Relaxed surfaces of AcSb2AgCd (P3m1)

Miller indices refer to the conventional cell with roughly a = 4.7 Å, c = 7.7 Å. A slab's termination, or an adsorbate's site, needn't be the most stable one. Unless it was free, the lattice is the bulk crystal's, which may come from another functional.

A (01-11) slab (4 Ac, 4 Ag, 4 Cd and 8 Sb atoms), relaxed in r2SCAN+rVV10 with the first 8 atoms held:
20
Lattice="4.733 0 0 -2.3665 8.7021 0 0 0 28.8438" pbc="T T F"
Sb 2.367 8.354 12.375
Ac 2.367 1.932 12.707
Sb 0 4.366 12.956
Cd 2.367 5.851 13.712
Ag 0 0.292 15.131
Sb 2.367 1.583 15.991
Ac 0 3.862 16.323
Sb 2.367 6.296 16.572
Sb 0 6.493 8.605
Ag 2.367 5.132 8.914
Ac 2.367 8.69 9.151
Sb 2.367 2.356 9.326
Cd 0 3.894 10.068
Ag 0 7.085 11.377
Cd 0 7.788 17.375
Ag 2.367 2.481 18.659
Sb 0 3.66 19.767
Ac 2.366 5.908 19.77
Cd 0 0.929 19.947
Sb 0 8.163 20.284

A (11-20) slab (6 Ac, 6 Ag, 6 Cd and 12 Sb atoms), relaxed in r2SCAN+rVV10:
30
Lattice="7.6762 0 0 0 8.1978 0 0 0 27.6326" pbc="T T F"
Sb 5.894 2.7 7.639
Sb 2.03 5.498 7.748
Ac 0.021 8.156 8.067
Ag 4.877 5.253 8.331
Cd 3.211 2.976 8.396
Ag 5.212 1.461 10.125
Ac 0.004 4.095 10.114
Cd 2.917 6.744 10.152
Sb 1.987 1.301 10.304
Sb 5.823 6.896 10.314
Sb 5.788 2.754 12.574
Sb 2.016 5.445 12.591
Ac 7.661 0.006 12.727
Cd 2.958 2.71 12.693
Ag 5.074 5.493 12.677
Ac 7.661 4.105 14.906
Cd 2.958 6.809 14.94
Sb 2.016 1.346 15.042
Ag 5.074 1.394 14.956
Sb 5.788 6.852 15.059
Sb 5.823 2.798 17.318
Sb 1.987 5.399 17.329
Cd 2.917 2.645 17.48
Ag 5.212 5.559 17.508
Ac 0.004 8.194 17.518
Cd 3.211 7.075 19.237
Ag 4.877 1.154 19.301
Ac 0.021 4.057 19.565
Sb 2.03 1.399 19.885
Sb 5.894 6.799 19.993

A (0001) slab (2 Ac, 2 Ag, 2 Cd and 4 Sb atoms), relaxed in r2SCAN+rVV10 with the first 4 atoms held:
10
Lattice="4.733 0 0 -2.3665 4.0989 0 0 0 29.0478" pbc="T T F"
Sb 0 2.733 12.518
Cd 2.367 1.366 13.472
Ag 0 2.733 15.576
Sb 2.367 1.366 16.31
Ag 0 2.733 8.25
Sb 2.367 1.366 8.508
Ac 0 0 10.404
Ac 0 0 18.102
Sb 0 2.733 20.363
Cd 2.367 1.366 20.764

A (01-12) slab (6 Ac, 6 Ag, 6 Cd and 12 Sb atoms), relaxed in r2SCAN+rVV10 with the first 10 atoms held:
30
Lattice="4.733 0 0 0 11.2307 0 0 0 30.7755" pbc="T T F"
Sb 2.367 8.369 13.503
Cd 0 10.019 13.741
Ag 0 2.221 14.072
Ac 0 5.985 14.051
Sb 2.367 3.72 14.471
Sb 0 0.131 16.305
Cd 2.367 1.78 16.542
Ag 2.367 5.213 16.874
Ac 2.367 8.977 16.853
Sb 0 6.712 17.272
Sb 2.367 2.392 7.79
Cd 0 3.738 8.438
Ac 0 0.043 8.469
Sb 2.367 8.998 8.578
Ag 0 7.814 9.276
Sb 0 5.404 10.728
Cd 2.367 7.168 10.884
Ag 2.367 10.409 11.074
Ac 2.367 2.977 11.247
Sb 0 0.695 11.65
Sb 2.367 3.171 19.077
Cd 0 4.818 19.451
Ag 0 8.259 19.614
Ac 0 0.805 19.684
Sb 2.367 9.758 20.078
Cd 2.367 7.324 21.374
Sb 0 6.034 22.092
Ag 2.367 0.279 22.227
Ac 2.367 3.638 22.368
Sb 0 1.484 22.951

A (11-20) slab (12 Ac, 12 Ag, 12 Cd and 24 Sb atoms), relaxed in r2SCAN+rVV10:
60
Lattice="11.2307 0 0 0.7373 11.2065 0 0 0 29.9991" pbc="T T F"
Sb 0.77 3.093 7.7
Sb 11.319 7.884 7.827
Ac 0.834 11.101 8.066
Ag 1.863 5.645 8.379
Cd 10.361 5.229 8.497
Sb 8.907 0.323 10.108
Sb 3.92 5.978 10.109
Ag 10.611 2.647 10.158
Sb 8.192 5.142 10.222
Cd 1.764 8.053 10.178
Sb 3.155 10.735 10.218
Ac 2.882 2.881 10.257
Ac 9.135 8.297 10.323
Ag 4.582 8.472 10.958
Cd 7.63 2.569 11.05
Ag 2.335 5.653 12.47
Ac 11.228 0.009 12.616
Sb 5.312 2.27 12.628
Sb 0.684 3.286 12.611
Cd 9.912 5.327 12.565
Ac 5.943 5.628 12.635
Sb 11.378 7.845 12.642
Sb 6.751 8.839 12.621
Ag 8.259 11.199 12.625
Cd 4.752 10.915 12.659
Sb 8.958 0.459 15
Cd 6.956 2.509 15
Ac 2.939 2.852 15
Ag 10.44 2.859 15
Sb 8.35 5.052 15
Sb 3.656 6.067 15
Cd 1.765 8.142 15
Ag 5.263 8.415 15
Ac 8.989 8.4 15
Sb 3.09 10.697 15
Cd 4.752 10.915 17.34
Ac 11.228 0.009 17.384
Sb 5.312 2.27 17.371
Sb 0.684 3.286 17.388
Cd 9.912 5.327 17.435
Ac 5.943 5.628 17.364
Sb 11.378 7.845 17.357
Sb 6.751 8.839 17.378
Ag 8.259 11.199 17.374
Ag 2.335 5.653 17.529
Cd 7.63 2.569 18.949
Ag 4.582 8.472 19.041
Ac 2.882 2.881 19.742
Ac 9.135 8.297 19.676
Ag 10.611 2.647 19.841
Sb 8.192 5.142 19.777
Cd 1.764 8.053 19.821
Sb 3.155 10.735 19.781
Sb 8.907 0.323 19.891
Sb 3.92 5.978 19.89
Cd 10.361 5.229 21.502
Ag 1.863 5.645 21.62
Ac 0.834 11.101 21.933
Sb 11.319 7.884 22.172
Sb 0.77 3.093 22.299
